Relaxed point defects in Ho2PbNi2 (Cmmm)

Each is one defect in a periodic cell, named by the atoms that it adds and removes. Nearby atoms may have rearranged, and its site needn't be the most stable one. Unless it was free, the lattice is the bulk crystal's, which may come from another functional.

One interstitial H atom (HHo4Ni4Pb2), relaxed in r2SCAN with the lattice free:
11
Lattice="8.1212 0.006 0 12.1817 0.009 3.6242 2.0252 -6.9667 0" pbc="T T T"
Pb 6.043 -6.939 0.012
Ni 4.017 -2.72 0.015
Ni 6.047 -4.136 0.103
Ho 8.17 -4.953 1.817
Ho 12.047 -4.961 1.817
H 14.172 -4.192 1.817
Ho 10.105 -1.987 1.817
Ho 14.176 -1.93 1.817
Ni 14.168 -4.13 3.531
Pb 22.286 -6.927 3.621
Ni 20.26 -2.708 3.619
